Relaxed structures from a DFT study of rutile TiO2; (100) film at 0% biaxial strain

They can include metastable forms, forms that only their symmetry keeps from distorting, and reference structures, such as a clean host or a free molecule. Many lattices were held, and may come from another functional. Learned potentials proposed many of the starting structures, and made any amorphous part.

A crystal, started in the rutile structure (TiO2), relaxed in PBEsol while clamped as a (100) film:
{"group": "I2_12_12_1", "cell": {"a": 6.495, "b": 6.496, "c": 11.757}, "sites": [["O", "4a", 0.0541, 0.5, 0.25], ["O", "4a", 0.055, 0.5, 0.75], ["O", "8d", 0.0545, 0.4999, 0.5003], ["O", "8d", 0.2498, 0.1951, 0.1249], ["O", "8d", 0.2499, 0.1958, 0.3748], ["Ti", "4a", 0.2429, 0, 0.75], ["Ti", "4b", 0.25, 0.0072, 0.5], ["Ti", "8d", 0.2451, 0.4947, 0.125]]}

A crystal, started in the rutile structure (TiO2), relaxed in r2SCAN+rVV10 while clamped as a (100) film:
{"group": "P4_2/mnm", "cell": {"a": 4.584, "c": 2.951}, "sites": [["O", "4g", 0.1956, 0.1956, 0.5], ["Ti", "2a", 0, 0, 0]]}

A crystal, started in the rutile structure (TiO2), relaxed in LDA while clamped as a (100) film:
{"group": "P4_2/mnm", "cell": {"a": 4.552, "c": 2.919}, "sites": [["O", "4f", 0.196, 0.196, 0], ["Ti", "2b", 0, 0, 0.5]]}
